Relaxed crystal structures

Rb2Pd3S4 (Fmmm), relaxed in r2SCANh:
{"group": "Fmmm", "cell": {"a": 6.26, "b": 10.588, "c": 13.54}, "sites": [["Rb", "8i", 0, 0, 0.1594], ["Pd", "4b", 0, 0, 0.5], ["Pd", "8e", 0.25, 0.25, 0], ["S", "16m", 0, 0.332, 0.113]]}

CaPd3S4 (Pm-3n), relaxed in r2SCAN:
{"group": "Pm-3n", "cell": {"a": 6.662}, "sites": [["Ca", "2a", 0, 0, 0], ["Pd", "6d", 0.25, 0.5, 0], ["S", "8e", 0.25, 0.25, 0.25]]}

K2MgPd3S2 (P-3m1), relaxed in r2SCAN:
{"group": "P-3m1", "cell": {"a": 5.572, "c": 7.738}, "sites": [["Mg", "1a", 0, 0, 0], ["K", "2d", "1/3", "2/3", 0.6426], ["Pd", "3e", 0.5, 0, 0], ["S", "2d", "1/3", "2/3", 0.2263]]}

BaPdS (I4/mmm), relaxed in r2SCAN:
{"group": "I4/mmm", "cell": {"a": 10.617, "c": 6.146}, "sites": [["Ba", "8j", 0.2138, 0.5, 0], ["Pd", "8h", 0.1589, 0.1589, 0], ["S", "8i", 0.3077, 0, 0]]}

BaPdS (Immm), relaxed in r2SCAN:
{"group": "Immm", "cell": {"a": 11.258, "b": 9.959, "c": 6.143}, "sites": [["Ba", "4f", 0.2, 0.5, 0], ["Ba", "4h", 0, 0.2697, 0.5], ["Pd", "8n", 0.1657, 0.151, 0], ["S", "4e", 0.3226, 0, 0], ["S", "4g", 0, 0.289, 0]]}
